Relaxed point defects in SnBrCl (Pnma)

Each is one defect in a periodic cell, named by the atoms that it adds and removes. Nearby atoms may have rearranged, and its site needn't be the most stable one. Unless it was free, the lattice is the bulk crystal's, which may come from another functional.

One interstitial C atom (Br16CCl16Sn16, charge +1, atomic moments summing to 0.7 μB), loosely relaxed in r2SCAN+rVV10:
49
Lattice="-8.3002 -8.3607 0 8.3002 -8.3607 0 -8.3002 0 9.8171" pbc="T T T"
Cl 6.835 -7.324 0.442
Cl -1.291 -11.41 0.497
Cl -1.214 -3.147 0.543
Cl -1.213 -7.366 0.553
Sn -7.367 -7.324 1.349
Sn 1.149 -11.465 1.512
Sn 1.257 -7.433 1.544
Br 4.132 -9.436 1.646
Br -4.127 -13.696 1.704
Sn 1.16 -3.128 1.654
Br -3.828 -5.338 1.881
Br -4.592 -8.965 2.353
Br -0.236 -13.439 3.144
Br 0.096 -9.454 3.175
Br -8.315 -9.415 3.197
Br 0.101 -5.214 3.215
Sn -3 -15.812 3.295
Sn -2.976 -3.099 3.344
Sn -2.84 -11.857 3.386
Sn -2.498 -7.065 3.751
C -4.691 -7.955 4.126
Cl -5.96 -6.788 4.098
Cl -5.401 -11.612 4.379
Cl 2.891 -7.38 4.369
Cl -5.418 -3.112 4.373
Cl -2.888 -13.59 5.411
Cl -2.592 -9.732 5.515
Cl -11.184 -9.406 5.512
Cl -2.966 -5.131 5.45
Sn -5.061 -9.361 6.037
Sn -5.324 -0.974 6.408
Br -0.146 -7.31 6.547
Sn -5.401 -13.529 6.64
Br -8.3 -11.483 6.573
Br -8.315 -7.257 6.614
Br -8.226 -3.205 6.709
Sn -5.599 -5.045 6.856
Br -4.168 -7.341 7.905
Sn -9.587 -13.483 8.095
Br -4.181 -11.583 8.146
Br -12.452 -7.285 8.121
Sn -1.234 -9.427 8.185
Sn -9.405 -9.348 8.206
Br -4.221 -3.091 8.244
Sn -9.574 -5.263 8.307
Cl -7.125 -13.632 9.175
Cl -6.979 -9.419 9.25
Cl -7.015 -5.267 9.301
Cl -7.057 -0.935 9.276

One interstitial C atom (Br16CCl16Sn16, charge +3, atomic moments summing to 0.8 μB), loosely relaxed in r2SCAN+rVV10:
49
Lattice="-8.3002 -8.3607 0 8.3002 -8.3607 0 -8.3002 0 9.8171" pbc="T T T"
Cl -1.257 -11.47 0.548
Cl 6.766 -7.275 0.497
Cl -1.29 -3.197 0.541
Cl -1.177 -7.293 0.561
Sn -7.406 -7.305 1.432
Sn 1.198 -11.576 1.575
Br -4.189 -8.944 1.643
Sn 1.321 -7.315 1.559
Sn 1.148 -3.034 1.552
Br -4.182 -5.714 1.743
Br -4.168 -13.58 1.787
Br 4.175 -9.391 1.763
C -5.134 -7.344 2.297
Sn -2.903 -15.652 3.169
Br 0.064 -13.597 3.216
Br -8.324 -9.403 3.176
Br 0.163 -9.416 3.227
Br 0.158 -5.237 3.284
Sn -3.026 -11.554 3.564
Sn -2.985 -3.005 3.556
Cl -5.307 -7.397 4.034
Sn -1.797 -7.281 4.243
Cl -5.463 -11.388 4.374
Cl 2.934 -7.342 4.443
Cl -5.431 -3.202 4.378
Cl -2.898 -13.43 5.425
Cl -11.182 -9.526 5.439
Cl -2.908 -9.466 5.593
Cl -2.912 -5.191 5.562
Sn -5.407 -13.623 6.396
Sn -5.4 -1.024 6.388
Br -0.133 -7.331 6.528
Br -8.351 -7.323 6.583
Br -8.313 -11.484 6.695
Br -8.32 -3.131 6.674
Sn -5.501 -9.49 6.812
Sn -5.499 -5.174 6.816
Br -12.46 -7.301 7.963
Br -4.268 -11.505 8.221
Sn -1.35 -9.582 8.245
Br -4.235 -7.32 8.193
Br -4.224 -3.174 8.218
Sn -9.646 -13.39 8.304
Sn -9.497 -9.315 8.28
Sn -9.506 -5.316 8.278
Cl -7.087 -13.764 9.333
Cl -7.022 -9.392 9.285
Cl -7.02 -5.236 9.262
Cl -7.112 -0.912 9.335

One interstitial Ni atom (Br16Cl16NiSn16, charge +2, atomic moments summing to 1.9 μB), loosely relaxed in r2SCAN+rVV10:
49
Lattice="-8.3002 -8.3607 0 8.3002 -8.3607 0 -8.3002 0 9.8171" pbc="T T T"
Ni 2.798 -3.141 0.204
Cl -1.158 -15.793 0.535
Cl -1.159 -11.484 0.523
Cl -1.184 -7.229 0.475
Cl -1.272 -3.116 0.667
Br -4.186 -13.346 1.455
Br -4.218 -9.664 1.474
Sn 1.209 -7.38 1.488
Sn -7.051 -7.247 1.579
Sn 1.296 -11.485 1.671
Br 4.153 -9.403 1.722
Br -4.137 -5.199 1.74
Sn 0.883 -3.151 2.029
Br 0.084 -9.34 3.148
Br 0.105 -13.635 3.176
Sn -2.959 -11.485 3.207
Sn -3.015 -15.783 3.408
Br -8.289 -9.428 3.4
Br -0.033 -5.242 3.364
Sn -3.045 -3.121 3.369
Sn -2.972 -7.145 3.502
Cl -5.42 -7.405 4.335
Cl 2.867 -7.217 4.327
Cl -5.358 -11.546 4.354
Cl -5.427 -3.116 4.411
Cl -2.862 -9.353 5.446
Cl -11.199 -9.263 5.408
Cl -2.914 -5.32 5.436
Cl -2.856 -13.644 5.492
Br -8.371 -3.135 6.448
Sn -5.424 -0.886 6.449
Sn -5.271 -9.431 6.497
Sn -5.303 -13.547 6.567
Br -8.219 -7.247 6.642
Sn -5.499 -5.353 6.558
Br -8.324 -11.53 6.682
Br 0.071 -7.398 6.674
Sn -9.565 -5.198 8.011
Br -4.077 -3.13 7.993
Br -4.085 -11.498 8.139
Br -12.483 -7.327 8.138
Br -4.214 -7.323 8.125
Sn -1.143 -9.499 8.193
Sn -9.405 -13.635 8.311
Sn -9.415 -9.433 8.327
Cl -6.881 -4.936 9.167
Cl -6.883 -1.33 9.192
Cl -6.977 -13.622 9.335
Cl -6.973 -9.408 9.306

One interstitial Ni atom (Br16Cl16NiSn16, charge +4), loosely relaxed in r2SCAN+rVV10:
49
Lattice="-8.3002 -8.3607 0 8.3002 -8.3607 0 -8.3002 0 9.8171" pbc="T T T"
Cl -1.476 -11.057 0.381
Cl -1.501 -7.802 0.435
Cl -1.308 -15.711 0.513
Cl -1.312 -3.112 0.548
Sn -7.138 -7.308 1.471
Sn 1.161 -3.119 1.495
Br -4.093 -13.614 1.685
Br 4.176 -9.422 1.735
Br -4.067 -5.21 1.691
Br -4.314 -9.437 1.801
Sn 1.552 -11.497 1.986
Sn 1.526 -7.289 1.99
Br -0.092 -13.464 3.078
Br -8.27 -9.38 3.173
Br -0.092 -5.356 3.157
Sn -2.826 -15.759 3.301
Br 0.178 -9.435 3.332
Sn -2.83 -3.108 3.311
Sn -2.921 -11.653 3.358
Sn -2.911 -7.209 3.362
Cl 2.903 -7.207 4.367
Cl -5.395 -3.266 4.375
Cl -5.432 -11.78 4.541
Cl -5.453 -7.123 4.496
Cl -11.307 -9.387 5.38
Cl -2.896 -9.424 5.364
Cl -2.748 -13.662 5.486
Cl -2.807 -5.21 5.477
Sn -5.265 -9.456 6.424
Sn -5.468 -1.06 6.383
Sn -5.095 -13.532 6.521
Br -8.494 -11.356 6.527
Sn -5.176 -5.407 6.49
Br -8.454 -7.468 6.599
Br -0.058 -7.319 6.631
Br -8.336 -3.206 6.677
Br -4.111 -11.476 8.109
Sn -8.978 -9.436 8.117
Sn -1.246 -9.428 8.134
Br -4.128 -7.405 8.106
Br -12.384 -11.122 8.323
Br -12.386 -7.702 8.332
Sn -9.488 -13.783 8.353
Sn -9.492 -5.071 8.407
Cl -6.886 -9.443 9.249
Cl -7.1 -13.528 9.292
Cl -7.114 -1.073 9.312
Cl -7.111 -5.331 9.375
Ni -11.145 -9.423 9.452

One interstitial Ni atom (Br16Cl16NiSn16), loosely relaxed in r2SCAN+rVV10:
49
Lattice="-8.3002 -8.3607 0 8.3002 -8.3607 0 -8.3002 0 9.8171" pbc="T T T"
Cl -1.282 -11.443 0.529
Cl -1.172 -2.966 0.527
Cl -1.202 -15.807 0.556
Cl -1.299 -7.397 0.56
Sn 1.355 -3.019 1.401
Sn -6.999 -7.364 1.459
Sn 1.136 -11.515 1.613
Sn 1.139 -7.277 1.595
Br -4.074 -13.568 1.708
Br -4.159 -9.39 1.748
Br 4.144 -9.403 1.703
Br -4.052 -5.255 1.706
Ni -6.303 -9.38 2.823
Br 0.022 -5.18 3.115
Br -0.017 -13.579 3.174
Br 0.033 -9.442 3.235
Sn -2.975 -15.692 3.298
Sn -2.96 -3.112 3.279
Sn -2.868 -11.595 3.396
Sn -2.859 -7.217 3.397
Br -8.427 -9.425 3.555
Cl -5.394 -11.433 4.343
Cl -5.376 -7.407 4.344
Cl 2.881 -7.27 4.346
Cl -5.411 -3.198 4.341
Cl -2.917 -13.538 5.422
Cl -11.255 -9.409 5.421
Cl -2.921 -5.236 5.418
Cl -2.866 -9.422 5.472
Sn -5.392 -1.014 6.421
Sn -5.404 -13.543 6.507
Br -0.046 -7.262 6.541
Sn -5.386 -5.199 6.503
Br -8.401 -11.53 6.575
Sn -5.284 -9.394 6.562
Br -8.413 -7.288 6.553
Br -8.316 -3.206 6.61
Br -12.524 -7.296 8.038
Br -4.155 -11.499 8.133
Br -4.142 -7.316 8.113
Br -4.238 -3.148 8.063
Sn -9.475 -13.606 8.199
Sn -9.473 -9.419 8.198
Sn -1.193 -9.413 8.212
Sn -9.489 -5.266 8.205
Cl -7.038 -13.513 9.139
Cl -6.977 -0.996 9.106
Cl -7.063 -9.41 9.217
Cl -7.07 -5.422 9.179

One interstitial Ni atom (Br16Cl16NiSn16, charge -2), loosely relaxed in r2SCAN+rVV10:
49
Lattice="-8.3002 -8.3607 0 8.3002 -8.3607 0 -8.3002 0 9.8171" pbc="T T T"
Cl -1.135 -3.087 0.35
Cl -1.274 -11.45 0.533
Cl -1.236 -7.153 0.502
Cl 7.198 -7.799 0.553
Ni 2.921 -4.245 0.656
Br 4.732 -5.926 1.001
Br -4.044 -9.081 1.502
Sn 1.14 -11.255 1.679
Sn -6.927 -11.017 1.661
Br -4.016 -5.213 1.728
Sn 1.74 -6.285 1.795
Br 4.172 -9.46 1.858
Sn -7.19 -7.493 1.883
Sn -3.69 -11.813 2.459
Br -0.07 -13.665 3.158
Br -0.018 -9.389 3.215
Sn -2.682 -7.413 3.226
Br -0.146 -4.876 3.243
Sn -2.981 -3.201 3.38
Sn -2.771 -15.86 3.594
Br -8.606 -9.032 3.772
Cl -5.322 -7.318 4.332
Cl -5.669 -11.47 4.36
Cl 2.825 -7.119 4.356
Cl -5.445 -3.249 4.386
Cl -2.947 -9.529 5.263
Cl -2.957 -13.532 5.462
Cl -2.887 -5.189 5.524
Cl -11.336 -9.428 5.582
Sn -5.306 -9.476 6.351
Sn -5.356 -5.371 6.359
Sn -5.344 -13.584 6.475
Br -0.032 -7.272 6.508
Br -8.34 -3.206 6.49
Sn -5.546 -1.074 6.636
Br -8.362 -7.261 6.691
Br -8.402 -11.545 6.78
Br -4.141 -7.462 7.925
Br -4.168 -11.448 8.114
Sn -1.205 -9.541 8.106
Br -12.559 -7.318 8.084
Sn -9.366 -13.676 8.306
Sn -9.576 -5.203 8.269
Br -4.294 -3.219 8.323
Sn -9.427 -9.269 8.464
Cl -6.949 -5.29 9.026
Cl -6.965 -1.044 8.981
Cl -7.039 -13.723 9.394
Cl -7.025 -9.358 9.376

One interstitial Ni atom (Br16Cl16NiSn16, charge -3, atomic moments summing to 0.7 μB), relaxed in r2SCAN+rVV10:
49
Lattice="-8.3002 -8.3607 0 8.3002 -8.3607 0 -8.3002 0 9.8171" pbc="T T T"
Cl -1.211 -3.098 0.371
Cl -1.3 -11.494 0.522
Cl -1.127 -6.983 0.535
Cl 7.261 -7.797 0.564
Ni 2.951 -4.328 0.799
Br 4.745 -5.867 0.977
Br -3.792 -8.983 1.412
Sn -6.769 -10.985 1.675
Sn 1.083 -11.486 1.782
Br 4.231 -9.453 1.837
Sn 1.598 -6.25 1.831
Br -3.996 -5.208 1.815
Sn -7.012 -7.964 1.905
Sn -3.663 -11.684 2.486
Br -0.038 -13.575 3.228
Br -0.047 -9.388 3.189
Sn -2.429 -7.371 3.228
Sn -2.921 -3.188 3.395
Sn -2.777 -15.796 3.495
Br -0.266 -5.16 3.524
Br -8.662 -9.096 3.799
Cl -5.756 -11.415 4.326
Cl 2.837 -7.075 4.267
Cl -5.386 -7.455 4.353
Cl -5.432 -3.17 4.358
Cl -2.966 -9.549 5.338
Cl -2.994 -13.51 5.455
Cl -11.367 -9.304 5.527
Cl -2.966 -5.25 5.487
Sn -5.338 -9.447 6.342
Sn -5.443 -5.366 6.327
Br -8.393 -3.15 6.43
Sn -5.348 -13.566 6.508
Sn -5.565 -1.087 6.532
Br -0.052 -7.3 6.561
Br -8.368 -7.274 6.702
Br -8.524 -11.496 6.771
Br -4.227 -7.412 7.934
Br -12.603 -7.277 8.07
Br -4.236 -3.14 8.052
Br -4.185 -11.512 8.151
Sn -1.255 -9.544 8.162
Sn -9.384 -13.693 8.35
Sn -9.552 -5.129 8.261
Sn -9.401 -9.285 8.475
Cl -6.908 -5.137 8.934
Cl -6.979 -1.161 8.919
Cl -7.044 -13.646 9.35
Cl -7.046 -9.385 9.362

One interstitial Ni atom (Br16Cl16NiSn16, charge -1, atomic moments summing to 0.8 μB), loosely relaxed in r2SCAN+rVV10:
49
Lattice="-8.3002 -8.3607 0 8.3002 -8.3607 0 -8.3002 0 9.8171" pbc="T T T"
Cl -1.225 -11.46 0.448
Cl -1.252 -3.138 0.412
Cl -1.235 -15.665 0.51
Cl -1.24 -7.264 0.521
Ni 3.201 -4.045 0.506
Br 4.111 -6.01 1.486
Br -4.191 -8.93 1.574
Sn 1.184 -7.365 1.639
Sn 1.191 -11.47 1.653
Sn -7.175 -7.239 1.679
Br -4.076 -5.162 1.731
Br 4.22 -9.546 1.78
Sn 1.391 -3.032 1.855
Sn -3.522 -11.567 2.356
Br -0.04 -13.505 3.213
Br -0.054 -9.467 3.215
Br 0.09 -5.307 3.208
Sn -2.943 -3.192 3.328
Br -8.433 -9.02 3.43
Sn -2.867 -7.327 3.405
Sn -2.874 -15.84 3.599
Cl -5.543 -11.437 4.299
Cl -5.371 -7.217 4.385
Cl -5.385 -3.17 4.408
Cl 2.852 -7.481 4.465
Cl -2.912 -9.41 5.319
Cl -2.935 -13.595 5.357
Cl -11.252 -9.476 5.623
Cl -2.895 -5.177 5.55
Sn -5.303 -13.575 6.378
Sn -5.267 -9.417 6.382
Sn -5.366 -5.3 6.468
Br -8.33 -11.463 6.576
Br -8.279 -7.258 6.624
Br -0.014 -7.301 6.579
Br -8.323 -3.121 6.631
Sn -5.462 -0.98 6.63
Br -4.139 -11.508 8.007
Br -4.161 -7.383 8.023
Br -12.54 -7.241 8.078
Sn -9.407 -13.582 8.194
Sn -9.391 -9.326 8.193
Sn -1.18 -9.412 8.295
Sn -9.478 -5.108 8.304
Br -4.206 -3.191 8.293
Cl -7.016 -13.535 9.259
Cl -6.99 -9.428 9.257
Cl -6.946 -5.278 9.29
Cl -7.05 -0.971 9.254

One interstitial Ni atom (Br16Cl16NiSn16, charge +1, atomic moments summing to 1 μB), relaxed in r2SCAN+rVV10:
49
Lattice="-8.3002 -8.3607 0 8.3002 -8.3607 0 -8.3002 0 9.8171" pbc="T T T"
Cl -1.275 -15.738 0.523
Cl -1.259 -11.493 0.519
Cl -1.26 -7.309 0.53
Cl -1.281 -3.062 0.512
Sn 1.124 -3.182 1.443
Sn -7.128 -7.29 1.454
Sn 1.173 -11.491 1.581
Sn 1.181 -7.338 1.57
Br -4.112 -13.557 1.7
Br -4.044 -9.396 1.655
Br 4.131 -9.401 1.693
Br -4.115 -5.266 1.702
Ni -6.006 -9.372 3.04
Br 0.049 -13.605 3.165
Br 0.051 -9.415 3.193
Br 0.058 -5.191 3.152
Sn -3.002 -15.687 3.304
Sn -2.852 -11.59 3.347
Sn -2.84 -7.23 3.335
Sn -3.017 -3.128 3.321
Br -8.373 -9.432 3.358
Cl -5.393 -11.382 4.272
Cl -5.388 -7.452 4.268
Cl 2.869 -7.31 4.355
Cl -5.442 -3.152 4.357
Cl -2.934 -13.529 5.406
Cl -11.224 -9.407 5.439
Cl -2.948 -5.266 5.404
Cl -2.872 -9.402 5.464
Sn -5.373 -1.021 6.42
Sn -5.394 -13.579 6.532
Br -0.046 -7.277 6.543
Br -8.366 -11.514 6.598
Sn -5.273 -9.403 6.587
Br -8.36 -7.289 6.6
Sn -5.383 -5.182 6.555
Br -8.342 -3.174 6.571
Br -4.17 -11.525 8.15
Sn -1.178 -9.395 8.148
Br -12.504 -7.268 8.058
Br -4.179 -7.293 8.145
Br -4.212 -3.172 8.083
Sn -9.496 -13.594 8.193
Sn -9.464 -9.413 8.213
Sn -9.519 -5.237 8.171
Cl -7.038 -13.62 9.224
Cl -7.032 -1.04 9.178
Cl -7.042 -9.406 9.258
Cl -7.056 -5.206 9.266

One interstitial Ni atom (Br16Cl16NiSn16, charge +3, atomic moments summing to 1 μB), relaxed in r2SCAN+rVV10:
49
Lattice="-8.3002 -8.3607 0 8.3002 -8.3607 0 -8.3002 0 9.8171" pbc="T T T"
Ni 2.826 -3.143 0.27
Cl -1.156 -15.769 0.529
Cl -1.173 -11.486 0.547
Cl -1.163 -7.239 0.485
Cl -1.4 -3.112 0.603
Sn 1.247 -7.46 1.435
Br -4.157 -13.347 1.537
Br -4.226 -9.735 1.544
Sn -7.044 -7.19 1.462
Sn 1.291 -11.498 1.726
Sn 0.713 -3.123 1.73
Br 4.149 -9.415 1.753
Br -4.124 -5.19 1.752
Br 0.113 -13.636 3.189
Br 0.1 -9.349 3.169
Sn -2.891 -11.524 3.267
Br -8.118 -9.538 3.319
Br 0.139 -5.108 3.258
Sn -3.013 -15.778 3.385
Sn -2.986 -7.134 3.42
Sn -3.028 -3.097 3.428
Cl -5.303 -11.543 4.433
Cl -5.404 -7.367 4.364
Cl 2.87 -7.253 4.368
Cl -5.409 -3.147 4.456
Cl -11.166 -9.264 5.406
Cl -2.857 -5.345 5.413
Cl -2.85 -13.679 5.513
Cl -2.856 -9.327 5.494
Sn -5.375 -13.507 6.517
Sn -5.356 -9.454 6.504
Sn -5.398 -5.364 6.5
Br -8.408 -3.136 6.47
Sn -5.393 -0.861 6.49
Br -8.304 -11.531 6.692
Br 0.083 -7.398 6.67
Br -8.201 -7.233 6.656
Sn -1.394 -9.43 7.887
Sn -9.71 -5.235 7.886
Br -4.122 -11.495 8.132
Br -4.202 -7.34 8.15
Br -4.024 -3.145 8.08
Br -12.498 -7.315 8.17
Sn -9.434 -13.604 8.381
Sn -9.424 -9.425 8.351
Cl -6.965 -13.587 9.325
Cl -6.958 -9.433 9.307
Cl -6.884 -4.855 9.335
Cl -6.917 -1.402 9.341

One interstitial Ni atom (Br16Cl16NiSn16, charge -4), relaxed in r2SCAN+rVV10:
49
Lattice="-8.3002 -8.3607 0 8.3002 -8.3607 0 -8.3002 0 9.8171" pbc="T T T"
Cl -0.909 -10.856 0.334
Cl -1.242 -3.502 0.316
Cl -1.111 -15.785 0.449
Cl -1.149 -7.534 0.462
Br 4.673 -9.604 1.003
Sn 2.017 -10.539 1.417
Br -3.305 -13.101 1.52
Br -4.045 -5.372 1.586
Ni 0.473 -8.66 1.652
Sn 1.824 -4.274 1.768
Br -4.186 -9.464 2.087
Sn 2.334 -7.218 2.085
Br -0.039 -12.759 3.016
Sn -2.601 -3.401 2.955
Sn -3.142 -15.594 3.133
Sn -8.409 -7.281 3.086
Br -0.385 -5.293 3.219
Br -8.309 -10.062 3.255
Sn -3.006 -7.444 3.474
Br -0.566 -9.299 3.659
Sn -2.408 -11.507 3.815
Cl -5.432 -2.777 3.958
Cl -5.563 -12.093 4.309
Cl -5.447 -7.001 4.519
Cl 2.159 -7.459 4.748
Cl -3.142 -14.039 5.234
Cl -11.337 -9.212 5.209
Cl -2.935 -4.872 5.398
Cl -3.295 -9.222 5.688
Sn -5.922 -9.826 5.879
Br -8.367 -7.082 6.051
Sn -5.359 -1.178 6.393
Br -0.495 -11.627 6.461
Sn -5.26 -5.072 6.53
Br -8.325 -11.658 6.608
Br -0.439 -7.178 6.788
Sn -5.916 -13.832 6.899
Br -4.417 -11.625 7.767
Sn -9.405 -9.348 8.122
Br -12.202 -11.277 8.173
Br -12.648 -7.486 8.151
Br -4.06 -6.804 8.195
Sn -9.604 -5.405 8.213
Sn -1.204 -9.579 8.44
Cl -6.779 -9.05 8.432
Sn -9.543 -13.613 8.661
Cl -7.141 -5.438 8.93
Cl -7.098 -1.356 9.076
Cl -7.018 -13.665 9.39

One interstitial Co atom (Br16Cl16CoSn16, charge +3, atomic moments summing to 3.7 μB), loosely relaxed in r2SCAN+rVV10:
49
Lattice="-8.3002 -8.3607 0 8.3002 -8.3607 0 -8.3002 0 9.8171" pbc="T T T"
Co 2.858 -3.124 0.16
Cl -1.174 -15.815 0.505
Cl -1.173 -11.482 0.528
Cl -1.171 -7.177 0.478
Cl -1.302 -3.118 0.645
Br -4.164 -13.315 1.461
Br -4.24 -9.703 1.509
Sn 1.202 -7.379 1.499
Sn -7.1 -7.254 1.529
Sn 1.298 -11.491 1.677
Br 4.148 -9.401 1.743
Br -4.14 -5.225 1.756
Sn 0.785 -3.138 2.027
Br 0.097 -9.328 3.145
Br 0.109 -13.657 3.167
Sn -2.988 -11.514 3.301
Sn -2.981 -15.811 3.43
Br -8.299 -9.4 3.415
Br -0.025 -5.237 3.394
Sn -3.057 -3.12 3.363
Sn -2.936 -7.138 3.465
Cl -5.397 -11.543 4.351
Cl -5.402 -7.394 4.365
Cl 2.869 -7.23 4.351
Cl -5.436 -3.139 4.416
Cl -11.189 -9.261 5.398
Cl -2.884 -5.347 5.415
Cl -2.86 -13.611 5.481
Cl -2.86 -9.404 5.457
Br -8.374 -3.144 6.444
Sn -5.298 -9.455 6.535
Sn -5.453 -5.405 6.453
Sn -5.431 -0.862 6.454
Sn -5.325 -13.54 6.556
Br -8.293 -11.511 6.712
Br 0.064 -7.413 6.653
Br -8.204 -7.22 6.657
Sn -1.245 -9.483 8.047
Sn -9.586 -5.187 7.997
Br -3.983 -3.121 7.966
Br -12.478 -7.311 8.128
Br -4.189 -7.345 8.108
Br -4.097 -11.503 8.16
Sn -9.402 -13.605 8.347
Sn -9.4 -9.419 8.345
Cl -6.862 -4.885 9.216
Cl -6.875 -1.368 9.201
Cl -6.96 -13.64 9.348
Cl -6.957 -9.371 9.344

One interstitial Co atom (Br16Cl16CoSn16, charge +1, atomic moments summing to 2 μB), relaxed in r2SCAN+rVV10:
49
Lattice="-8.3002 -8.3607 0 8.3002 -8.3607 0 -8.3002 0 9.8171" pbc="T T T"
Cl -1.231 -15.62 0.535
Cl -1.232 -3.162 0.543
Co -1.297 -9.413 0.64
Cl -1.253 -11.749 0.687
Cl -1.241 -7.075 0.662
Sn 1.291 -11.579 1.574
Br -3.769 -9.401 1.61
Br 4.199 -9.397 1.645
Sn -7.101 -7.321 1.623
Sn 1.303 -7.217 1.579
Sn 1.201 -3.114 1.616
Br -4.145 -13.588 1.756
Br -4.135 -5.216 1.755
Br -0.054 -9.392 3.059
Br -8.281 -9.396 3.192
Sn -2.968 -15.678 3.27
Br 0.144 -13.688 3.296
Br 0.14 -5.144 3.283
Sn -2.971 -3.121 3.274
Sn -2.887 -11.549 3.431
Sn -2.878 -7.255 3.415
Cl -5.353 -11.4 4.35
Cl -5.349 -7.425 4.351
Cl 2.898 -7.388 4.37
Cl -5.402 -3.065 4.374
Cl -2.892 -5.183 5.449
Cl -2.889 -13.614 5.458
Cl -11.2 -9.392 5.481
Cl -2.837 -9.401 5.495
Sn -5.313 -13.583 6.504
Sn -5.285 -9.403 6.488
Sn -5.321 -5.224 6.485
Sn -5.437 -1.043 6.524
Br -8.349 -11.416 6.604
Br -8.341 -7.399 6.646
Br -0.013 -7.333 6.59
Br -8.328 -3.107 6.592
Sn -9.74 -9.41 7.835
Br -4.16 -11.532 8.132
Br -12.485 -7.295 8.114
Br -4.171 -7.28 8.125
Br -4.21 -3.16 8.11
Sn -9.455 -13.635 8.236
Sn -1.164 -9.398 8.225
Sn -9.465 -5.16 8.253
Cl -7.006 -13.576 9.257
Cl -7.01 -5.219 9.264
Cl -7.026 -1.052 9.259
Cl -7.217 -9.436 9.497

One interstitial Co atom (Br16Cl16CoSn16, charge -1), loosely relaxed in r2SCAN+rVV10:
49
Lattice="-8.3002 -8.3607 0 8.3002 -8.3607 0 -8.3002 0 9.8171" pbc="T T T"
Cl -1.237 -15.588 0.512
Cl -1.238 -11.516 0.499
Cl -1.201 -7.113 0.468
Cl -1.2 -3.286 0.481
Co 2.522 -5.188 0.613
Sn 1.155 -11.385 1.601
Sn -7.138 -7.38 1.587
Br -3.802 -13.573 1.692
Br -3.995 -9.43 1.683
Br 4.314 -9.335 1.678
Br -4.132 -5.206 1.671
Sn 1.39 -6.998 1.772
Sn 1.362 -3.405 1.778
Br 0.079 -13.558 3.186
Br -0.193 -9.598 3.25
Br -8.48 -9.163 3.26
Sn -2.921 -7.284 3.256
Sn -2.926 -3.158 3.263
Sn -2.747 -15.848 3.439
Sn -2.761 -11.313 3.456
Br -0.081 -5.219 3.474
Cl -5.396 -7.375 4.278
Cl -5.401 -3.035 4.26
Cl -5.367 -11.499 4.372
Cl 2.928 -7.301 4.382
Cl -2.92 -5.192 5.379
Cl -2.901 -13.548 5.499
Cl -11.234 -9.438 5.469
Cl -2.935 -9.335 5.472
Sn -5.401 -5.177 6.342
Sn -5.356 -13.538 6.424
Sn -5.427 -9.341 6.521
Br -8.43 -7.329 6.533
Br -8.447 -3.052 6.542
Sn -5.411 -1.003 6.52
Br -8.335 -11.418 6.598
Br -0.027 -7.35 6.612
Br -4.235 -7.235 8.038
Br -4.221 -3.174 8.049
Br -4.237 -11.444 8.108
Br -12.518 -7.324 8.107
Sn -9.424 -13.531 8.217
Sn -1.136 -9.439 8.275
Sn -9.436 -9.271 8.281
Sn -9.702 -5.17 8.287
Cl -7.057 -5.203 8.758
Cl -7.022 -13.569 9.235
Cl -7.022 -9.32 9.238
Cl -7.022 -1.092 9.256

One interstitial Co atom (Br16Cl16CoSn16, charge -3), relaxed in r2SCAN+rVV10:
49
Lattice="-8.3002 -8.3607 0 8.3002 -8.3607 0 -8.3002 0 9.8171" pbc="T T T"
Cl -1.223 -7.15 0.489
Cl -1.088 -15.925 0.6
Cl -1.295 -11.378 0.609
Cl -1.132 -3.232 0.595
Sn -6.593 -8.086 1.44
Sn 1.189 -11.438 1.475
Sn 1.44 -3.545 1.524
Br -3.823 -13.66 1.568
Br 4.28 -9.415 1.574
Sn 1.544 -6.463 1.555
Br -3.992 -5.142 1.64
Br -4.033 -9.512 2.02
Co -6.242 -10.015 2.893
Sn -2.907 -15.652 3.217
Br -0.048 -13.431 3.186
Br -0.094 -9.43 3.25
Sn -2.744 -7.147 3.349
Sn -2.884 -3.078 3.253
Br -0.239 -5.424 3.553
Br -8.431 -9.533 3.664
Sn -2.037 -11.389 3.98
Cl 2.891 -7.323 4.188
Cl -5.398 -6.823 4.239
Cl -5.473 -11.882 4.281
Cl -5.378 -3.05 4.254
Sn -5.906 -9.256 5.319
Cl -3.08 -9.226 5.426
Cl -2.993 -13.758 5.505
Cl -11.23 -9.364 5.471
Cl -2.86 -5.083 5.505
Br -0.405 -11.429 6.348
Sn -5.347 -1.026 6.396
Sn -5.297 -5.187 6.545
Sn -5.468 -13.479 6.588
Br -8.484 -7.293 6.565
Br -8.433 -11.57 6.72
Br -0.252 -7.283 6.728
Br -4.225 -11.609 8.044
Br -4.189 -7.125 8.118
Br -12.605 -7.381 8.182
Sn -9.758 -5.281 8.248
Br -4.171 -2.997 8.16
Sn -9.401 -9.351 8.326
Sn -9.567 -13.584 8.412
Sn -1.415 -9.312 8.372
Cl -7.166 -5.121 8.766
Cl -7.164 -1.265 8.859
Cl -7.032 -9.423 9.243
Cl -7.1 -13.514 9.318
